Relaxed structures: amorphous As31Ag11S58

A learned potential made each cell by melting and quenching, and DFT then relaxed it at 0 K.

A cell of the glass, with its volume free (11 Ag, 31 As and 58 S atoms), relaxed in r2SCAN+rVV10:
100
Lattice="13.3573 0 0 0 13.3573 0 0 0 13.3573" pbc="T T T"
As 5.657 12.525 0.123
S 8.832 1.832 0.217
Ag 1.348 11.066 0.186
S 12.278 3.214 0.266
As 12.434 1.009 0.645
S 4.586 1.097 0.73
As 8.786 11.562 0.827
S 1.261 0.259 0.95
S 5.347 8.112 0.992
As 12.398 8.062 1.042
S 7.591 5.853 1.064
S 3.358 8.391 1.086
S 4.342 4.792 1.244
S 11.106 6.128 1.731
S 10.76 10.935 1.831
As 7.753 1.231 2.165
As 12.641 4.435 2.251
As 5.74 6.233 2.275
S 0.84 9.918 2.348
Ag 9.183 4.613 2.379
S 7.731 11.243 2.833
As 2.688 2.304 2.92
S 3.083 4.563 2.867
S 7.392 3.156 3.142
S 9.747 0.717 3.157
As 2.758 9.118 3.171
S 3.754 11.214 3.461
S 11.026 3.668 3.614
As 9.738 11.869 3.684
S 0.771 2.616 3.973
S 0.735 6.833 4.411
Ag 1.327 11.638 4.364
As 8.046 8.353 4.563
S 5.804 8.695 4.586
S 3.86 1.231 4.656
S 11.557 9.054 4.849
S 12.774 13.124 4.831
Ag 11.833 5.665 4.891
S 7.826 6.105 5.125
Ag 1.376 4.654 5.427
As 5.035 2.885 5.527
As 4.684 10.521 5.529
S 6.203 12.214 5.639
As 4.536 6.16 5.786
As 0.047 8.23 6.015
As 0.509 1.163 6.337
S 1.239 10.003 6.44
S 12.334 2.815 6.537
S 8.463 9.266 6.573
As 11.649 12.088 6.625
S 9.898 0.164 6.698
S 3.535 4.212 6.698
S 6.646 5.97 6.779
As 10.648 8.855 6.903
S 10.632 6.517 6.982
S 9.083 3.212 7.142
S 3.435 7.492 7.162
S 3.272 12.561 7.39
S 5.785 1.806 7.469
As 5.546 12.92 7.696
As 10.763 1.874 7.931
As 12.623 6.131 8.093
S 12.989 13.165 8.072
S 5.644 9.879 8.376
As 5.079 7.753 8.841
Ag 1.615 9.422 8.936
As 8.049 3.777 9.054
Ag 4.21 2.978 9.187
S 2.816 11.853 9.236
S 1.935 1.983 9.415
S 11.608 4.559 9.433
S 12.769 7.961 9.551
As 9.624 5.609 9.849
S 9.502 9.957 9.906
S 10.397 11.787 9.922
S 8.744 2.016 10.309
S 1.546 5.345 10.274
S 3.443 8.167 10.423
Ag 4.805 10.824 10.438
Ag 1.078 13.229 10.443
S 5.035 4.952 10.461
S 7.191 7.834 10.772
As 0.938 3.257 10.973
As 7.427 9.982 10.987
S 0.297 10.967 11.27
As 3.392 6.04 11.494
As 12.435 6.767 11.514
S 6.599 13.244 11.49
S 12.181 0.62 11.719
As 11.628 11.733 11.893
As 7.208 2.057 11.992
Ag 6.944 5.031 11.969
S 9.477 5.009 11.971
S 11.214 8.511 12.489
As 2.809 0.932 12.68
S 2.464 3.152 12.703
S 3.999 11.31 12.689
Ag 8.959 7.347 12.845
S 0.669 7.138 13.118
S 7.998 9.684 13.253

A cell of the glass, with its volume free (11 Ag, 31 As and 58 S atoms), relaxed in r2SCAN+rVV10:
100
Lattice="13.3648 0 0 0 13.3648 0 0 0 13.3648" pbc="T T T"
S 3.284 12.792 0.029
S 4.289 5.951 0.219
As 6.671 9.859 0.28
As 12.691 3.66 0.451
Ag 5.653 0.123 0.68
As 6.481 6.387 0.657
S 9.225 0.537 0.902
S 0.946 10.648 0.93
S 9.881 5.81 1.206
S 3.679 2.884 1.326
Ag 11.63 8.663 1.273
S 11.12 0.941 1.518
As 8.555 3.939 1.832
S 6.448 8.306 1.901
S 10.128 10.609 1.948
S 1.422 5.435 2.098
As 2.106 12.223 2.102
As 3.655 5.008 2.187
S 6.777 5.143 2.539
S 3.942 11.033 2.733
Ag 11.871 12.191 2.755
S 6.184 1.252 2.853
Ag 12.573 3.231 3.012
S 9.792 6.854 2.963
As 3.863 1.601 3.172
As 8.602 10.535 3.52
S 12.616 8.335 3.856
S 0.459 11.338 3.938
S 0.898 1.505 4.023
S 11.621 6.556 3.956
S 3.179 7.693 4.064
S 8.759 12.661 4.358
As 6.473 13.049 4.574
S 3.747 3.353 4.694
As 5.306 7.448 4.658
As 3.333 10.007 4.657
S 10.882 3.769 4.774
S 5.564 9.652 5.094
S 9.541 9.152 5.211
As 8.772 2.703 5.391
As 0.885 12.914 5.486
S 0.692 4.62 5.662
S 7.589 4.643 5.694
As 11.77 9.475 5.722
As 1.816 2.627 5.821
S 3.059 12.83 5.78
S 6.511 1.293 6.109
As 12.088 4.002 6.702
Ag 5.133 4.137 6.778
S 12.676 1.818 6.902
S 4.969 6.677 6.896
Ag 7.928 9.622 7.046
S 11.561 7.719 7.151
S 9.329 2.519 7.564
S 6.68 11.656 7.56
Ag 8.157 0.278 7.691
As 7.028 7.23 7.664
As 8.479 5.12 7.785
S 3.899 9.999 8.049
S 10.547 12.897 7.977
S 1.754 7.257 8.052
Ag 2.826 0.064 8.174
S 4.136 2.319 8.248
S 10.605 10.971 8.621
As 13.057 7.871 8.87
S 0.553 10.019 8.861
As 12.136 1.243 9.059
S 7.149 3.988 9.242
As 5.63 10.795 9.343
As 2.533 8.9 9.439
S 0.656 0.127 9.532
S 6.608 7.438 9.813
S 3.947 5.377 9.921
S 9.088 10.46 9.861
As 3.366 3.196 10.115
S 13.21 4.708 10.119
S 4.406 12.604 10.129
As 5.993 0.905 10.171
S 9.979 6.058 10.24
As 11.077 4.162 10.25
Ag 0.828 2.494 10.459
Ag 12.788 11.454 10.622
As 6.099 5.392 10.682
Ag 11.551 7.543 11.289
S 11.092 0.079 11.528
S 4.931 2.32 11.561
S 7.144 0.019 12.03
S 5.084 9.011 12.184
S 11.579 9.898 12.209
As 9.563 10.827 12.161
As 8.828 1.722 12.322
S 8.345 8.906 12.486
As 2.32 10.95 12.495
S 10.853 3.675 12.58
S 0.557 1.929 13.037
As 12.543 0.032 13.136
As 0.991 5.464 13.211
S 13.197 7.315 13.164
S 7.49 3.386 13.312
S 3.382 9.109 13.295

A cell of the glass, with its volume free (11 Ag, 31 As and 58 S atoms), relaxed in r2SCAN+rVV10:
100
Lattice="13.4374 0 0 0 13.4374 0 0 0 13.4374" pbc="T T T"
S 1.686 2.329 0.219
S 12.701 11.12 0.295
S 2.644 6.503 0.802
S 2.578 9.754 0.81
S 10.881 10.52 0.945
S 12.746 7.458 1.034
S 5.357 3.133 1.13
Ag 7.077 4.885 1.074
S 8.03 8.596 1.296
S 5.728 10.846 1.402
Ag 3.113 4.179 1.54
S 3.038 13.086 1.536
Ag 5.854 0.159 1.888
As 9.383 6.873 2.001
As 8.955 0.251 2.206
As 1.986 8.095 2.264
As 3.665 11.033 2.342
S 11.777 4.593 2.388
S 11.243 0.104 2.466
S 5.347 7.493 2.738
As 6.686 9.343 2.938
As 12.521 6.54 3.121
As 10.976 11.37 3.144
As 0.527 2.184 3.181
S 8.022 5.597 3.217
S 8.72 11.703 3.297
As 2.07 0.222 3.583
S 0.633 11.886 3.6
S 2.179 3.564 3.747
S 10.636 7.82 3.657
S 3.695 8.001 3.813
S 9.025 1.654 3.989
Ag 9.871 4.116 4.006
S 5.774 0.449 4.327
As 6.871 2.383 4.392
Ag 3.855 1.944 4.946
S 13.112 1.826 5.326
S 0.02 9.363 5.515
As 12.718 4.183 5.754
S 5.369 5.089 5.815
S 8.249 7.872 5.772
As 0.675 11.521 5.865
As 3.146 11.174 6.015
S 10.939 11.703 6.066
S 10.62 3.656 6.384
S 11.758 6.772 6.416
Ag 9.47 5.837 6.451
Ag 9.849 9.584 6.542
S 7.435 2.441 6.632
As 3.186 4.95 6.622
Ag 1.562 1.086 6.67
As 1.419 8.011 6.675
As 10.005 0.096 6.856
S 6.567 8.156 6.87
S 3.479 2.851 7.341
S 2.94 9.464 7.53
S 3.191 12.877 7.489
As 6.031 3.918 7.623
S 0.303 4.32 7.829
As 6.266 13.206 7.764
As 7.464 9.902 8.136
S 7.824 5.462 8.3
S 4.006 6.21 8.43
S 5.564 11.082 8.366
S 8.476 12.771 8.418
S 11.677 0.179 8.483
As 12.402 6.106 8.453
S 0.504 7.78 8.764
S 10.675 9.158 8.847
S 8.899 4.122 9.396
S 11.261 1.798 9.648
Ag 2.746 11.55 9.622
S 5.605 0.793 9.712
Ag 11.036 11.335 9.871
As 9.287 7.862 10.062
As 2.623 6.035 10.192
S 7.37 9.095 10.237
S 0.256 11.204 10.239
S 1.895 2.692 10.462
As 9.456 1.095 10.901
S 2.745 8.186 11.108
S 0.371 13.026 11.148
As 5.944 12.481 11.178
As 7.859 3.94 11.499
S 4.358 5.479 11.647
S 11.914 7.646 11.555
S 3.929 11.891 11.771
Ag 0.462 9.297 11.899
S 10.291 12.669 11.934
As 2.893 1.341 12.011
As 0.189 2.968 11.971
S 10.172 8.62 12.022
S 0.29 5.182 12.075
S 9.681 2.826 12.386
S 7.926 5.86 12.426
As 5.389 2.493 12.478
As 4.183 7.438 12.761
S 6.52 0.57 12.907
As 12.326 13.23 12.882
As 11.797 5.927 13.147

A cell of the glass, with its volume free (11 Ag, 31 As and 58 S atoms), relaxed in r2SCAN+rVV10:
100
Lattice="13.3321 0 0 0 13.3321 0 0 0 13.3321" pbc="T T T"
S 1.08 6.733 0.029
As 8.352 9.238 0.024
S 7.199 3.618 0.228
As 10.476 12.361 0.152
S 3.987 4.836 0.275
Ag 7.426 1.134 0.463
S 11.104 1.256 0.538
S 0.841 3.142 0.571
As 2.362 11.379 0.665
S 8.432 12.267 0.871
Ag 11.775 9.123 1.011
S 1.219 13.328 1.047
As 3.172 1.198 1.437
As 3.014 6.572 1.403
Ag 9.338 2.859 1.497
As 5.857 4.763 1.619
S 10.193 5.193 1.916
Ag 12.405 4.233 1.997
S 4.636 12.881 2.033
S 11.567 11.515 2.085
S 2.154 10.422 2.671
S 1.497 5.483 2.827
S 5.478 2.895 2.944
S 5.549 8.331 3.072
As 6.87 10.22 3.204
S 11.762 8.054 3.258
S 8.861 9.164 3.316
Ag 0.079 12.847 3.296
As 3.649 11.796 3.809
S 12.921 2.565 3.873
As 7.605 3.271 3.952
As 10.906 1.405 4.088
Ag 3.28 2.291 4.13
Ag 9.831 6.493 4.112
As 10.329 10.936 4.064
S 8.62 12.484 4.06
S 0.053 8.308 4.417
S 2.236 13.327 4.579
S 7.591 5.327 4.671
S 4.4 5.654 4.685
As 2.204 6.06 4.946
As 5.321 7.68 5.24
S 11.726 13.034 5.222
S 6.394 10.412 5.418
S 3.345 8.84 5.516
S 13.268 10.033 5.537
S 6.788 1.892 5.63
S 10.112 2.934 5.651
S 2.102 3.893 5.764
As 13.22 3.45 5.966
As 7.905 11.884 6.181
S 10.445 7.09 6.478
S 9.685 10.56 6.807
As 8.671 1.654 6.875
As 8.752 8.391 6.897
S 0.274 1.385 7.004
As 3.728 1.482 6.983
S 4.373 12.65 7.002
As 12.747 9.392 7.708
As 3.137 9.088 7.796
As 6.095 4.022 8.091
S 1.132 7.983 8.122
S 1.819 1.651 8.277
S 0.231 11.429 8.417
S 4.37 7.372 8.498
S 6.466 10.559 8.544
S 8.145 3.071 8.579
S 4.767 2.314 8.854
As 5.71 12.767 8.867
S 11.572 3.531 8.97
As 0.012 4.983 8.991
S 10.698 13.322 9.034
S 9.013 8.372 9.234
As 10.233 5.17 9.782
As 8.297 10.481 9.906
S 12.071 6.503 10.096
As 12.057 11.787 10.079
S 5.982 4.876 10.201
S 3.938 12.334 10.18
Ag 3.49 5.649 10.314
Ag 7.59 6.726 10.433
S 1.437 4.058 10.599
Ag 5.076 8.251 10.69
S 9.989 0.788 10.755
S 13.313 0.057 11.148
S 6.867 0.233 11.344
Ag 6.237 2.654 11.348
S 1.538 7.237 11.445
As 2.391 9.37 11.566
S 6.935 9.825 11.581
As 11.891 1.707 11.715
S 9.922 4.308 11.92
As 5.002 12.671 12.183
S 10.293 9.43 12.346
As 0.058 4.401 12.415
S 3.946 1.367 12.646
S 4 8.844 12.956
S 0.705 10.206 12.961
S 7.988 6.886 13.05
As 10.163 6.209 13.184

A cell of the glass, with its volume free (11 Ag, 31 As and 58 S atoms), relaxed in r2SCAN+rVV10:
100
Lattice="13.3891 0 0 0 13.3891 0 0 0 13.3891" pbc="T T T"
Ag 1.685 1.441 0.007
As 11.216 2.126 0.004
S 7.787 0.353 0.292
As 13.162 6.509 0.28
S 8.828 10.278 0.352
S 12.225 12.536 0.651
As 7.047 6.098 0.911
S 12.54 8.532 1.214
Ag 4.892 3.08 1.278
As 4.658 13.104 1.612
S 9.122 5.562 1.744
S 3.24 1.441 1.903
S 12.242 5.441 2.12
As 3.681 9.555 2.091
Ag 10.292 10.733 2.143
Ag 0.4 2.835 2.237
S 13.14 13.377 2.275
S 2.111 5.351 2.373
As 8.233 0.092 2.464
S 8.899 2.267 2.719
S 4.105 5.443 2.7
S 5.8 9.004 2.654
S 9.428 7.303 2.817
As 11.736 7.449 3.041
S 3.459 11.647 2.999
S 6.1 0.588 3.149
As 0.007 11.482 3.644
S 2.554 8.417 3.746
S 11.25 11.149 4.263
As 4.206 6.999 4.424
As 10.217 2.139 4.543
As 1.095 5.173 4.491
As 6.182 10.44 4.46
S 1.123 2.926 4.605
As 7.917 5.154 4.842
S 10.056 4.258 5.242
S 8.017 9.254 5.178
S 6.485 3.576 5.422
S 0.704 12.615 5.475
Ag 12.273 9.338 5.56
S 2.925 5.713 5.763
S 8.811 0.877 5.894
As 2.448 11.063 5.957
S 4.439 12.916 5.989
S 4.868 9.766 6.101
Ag 12.883 2.288 6.214
S 3.83 1.372 6.355
S 10.764 7.667 6.516
S 1.131 9.054 6.464
As 6.877 8.073 6.738
S 8.312 6.272 6.858
As 10.549 13.199 6.996
Ag 7.721 2.619 7.431
Ag 5.238 4.209 7.431
S 5.876 12.417 7.631
S 13.319 5.489 7.802
S 11.471 1.613 8.004
As 9.474 10.167 8.094
As 2.387 1.181 8.191
S 2.546 11.342 8.206
As 11.957 7.286 8.298
S 12.546 11.31 8.327
S 2.75 3.408 8.419
S 5.976 0.758 8.641
S 7.518 9.122 8.644
As 0.883 9.822 8.598
S 9.216 12.437 8.708
S 5.591 5.997 9.105
S 10.419 5.796 9.182
Ag 13.099 0.518 9.542
As 3.404 6.255 9.479
S 8.437 3.488 9.599
S 0.34 5.42 9.796
As 4.123 0.31 9.945
S 3.426 8.474 9.956
S 10.252 9.439 10.104
As 11.568 11.266 10.42
Ag 8.216 5.87 10.543
As 2.302 3.295 10.672
Ag 6.099 3.94 10.676
As 11.654 4.836 10.837
S 4.303 2.167 11.226
S 7.055 11.648 11.232
S 11.026 1.303 11.269
As 8.826 2.08 11.308
S 1.218 13.351 11.409
S 3.142 5.22 11.526
S 13.128 10.121 11.646
As 6.138 8.403 11.695
S 11.498 6.675 12.17
As 2.922 8.775 12.164
S 3.868 10.834 12.178
S 7.945 7.303 12.502
As 8.922 12.062 12.472
S 9.57 3.64 12.794
As 0.724 11.743 12.884
S 4.56 7.488 13.049
As 6.081 10.557 12.973
S 13.181 3.274 13.268
S 6.471 4.22 13.305

A cell of the glass, with its volume free (11 Ag, 31 As and 58 S atoms), relaxed in r2SCAN+rVV10:
100
Lattice="13.3939 0 0 0 13.3939 0 0 0 13.3939" pbc="T T T"
As 5.03 10.884 0.035
S 7.225 11.624 0.095
S 10.984 9.959 0.543
As 1.506 0.412 0.599
S 13.096 1.762 0.659
S 1.919 9.335 0.795
S 4.204 4.148 1.232
S 10.017 11.594 1.335
Ag 13.392 10.715 1.381
As 1.658 7.047 1.519
S 5.208 0.326 1.754
S 7.084 6.426 1.919
S 12.927 6.848 1.934
As 9.342 6.447 2.002
As 7.901 10.557 1.984
S 8.515 1.265 2.072
S 5.146 10.215 2.226
As 7.806 3.363 2.285
As 2.19 4.052 2.342
S 9.79 4.21 2.541
As 3.88 12.165 2.866
S 2.079 1.966 3.008
S 12.974 12.21 3.26
As 6.728 0.506 3.394
Ag 13.232 8.704 3.628
S 10.833 9.419 3.742
As 10.956 11.851 3.743
S 7.696 11.899 3.829
As 6.402 6.747 4.096
As 3.342 8.225 4.31
S 2.918 4.787 4.415
Ag 6.563 2.988 4.592
S 12.465 2.718 4.711
S 1.891 6.515 4.745
S 1.787 9.779 4.654
S 7.551 8.604 4.83
Ag 3.58 1.476 4.873
S 4.59 12.565 4.88
S 12.277 4.737 5.002
S 7.489 5.187 5.221
S 10.76 1.716 5.274
As 9.77 8.148 5.304
S 4.899 2.853 6.498
S 4.179 8.014 6.463
As 11.367 11.107 6.62
S 13.272 0.153 6.786
Ag 5.189 5.435 6.779
Ag 0.945 9.132 6.871
As 5.277 9.935 6.951
S 9.925 9.443 7.147
As 11.789 4.93 7.253
As 1.846 3.052 7.427
S 2.575 12.181 7.405
As 11.29 1.106 7.468
S 9.972 12.629 7.512
S 6.574 0.214 7.617
S 12.852 6.889 7.714
S 2.668 5.128 7.764
S 9.029 6.597 8.145
S 13.133 3.444 8.267
As 6.898 6.825 8.304
S 7.612 3.423 8.358
S 12.757 10.544 8.369
As 5.728 2.111 8.498
S 3.878 11.018 8.529
As 0.65 12.484 8.658
S 6.385 9.089 8.786
S 2.072 8.178 9.025
As 1.134 6.175 9.155
S 2.42 1.822 9.273
As 7.254 12.514 9.508
Ag 10.537 6.784 10.185
Ag 4.206 8.369 10.238
S 8.88 0.499 10.358
As 7.956 4.356 10.386
S 6.433 6.161 10.468
S 12.421 1.465 10.628
As 10.927 3.28 10.616
S 9.844 9.229 10.581
S 3.67 4.276 10.975
S 5.793 13.296 11.045
S 12.082 5.063 11.118
As 1.84 2.921 11.222
S 1.89 11.308 11.416
S 12.857 8.709 11.496
Ag 7.821 10.024 11.575
As 11.348 10.452 11.609
S 6.673 3.168 11.797
As 1.726 9.062 11.934
As 7.568 1.062 12.103
S 5.474 8.968 12.322
S 2.916 1.373 12.506
S 0.399 12.225 12.48
As 11.594 0.778 12.605
Ag 7.437 7.412 12.558
S 10.154 2.535 12.704
As 3.906 5.533 12.828
S 1.681 6.024 12.878
Ag 11.884 6.926 13.053
S 9.477 6.246 13.211
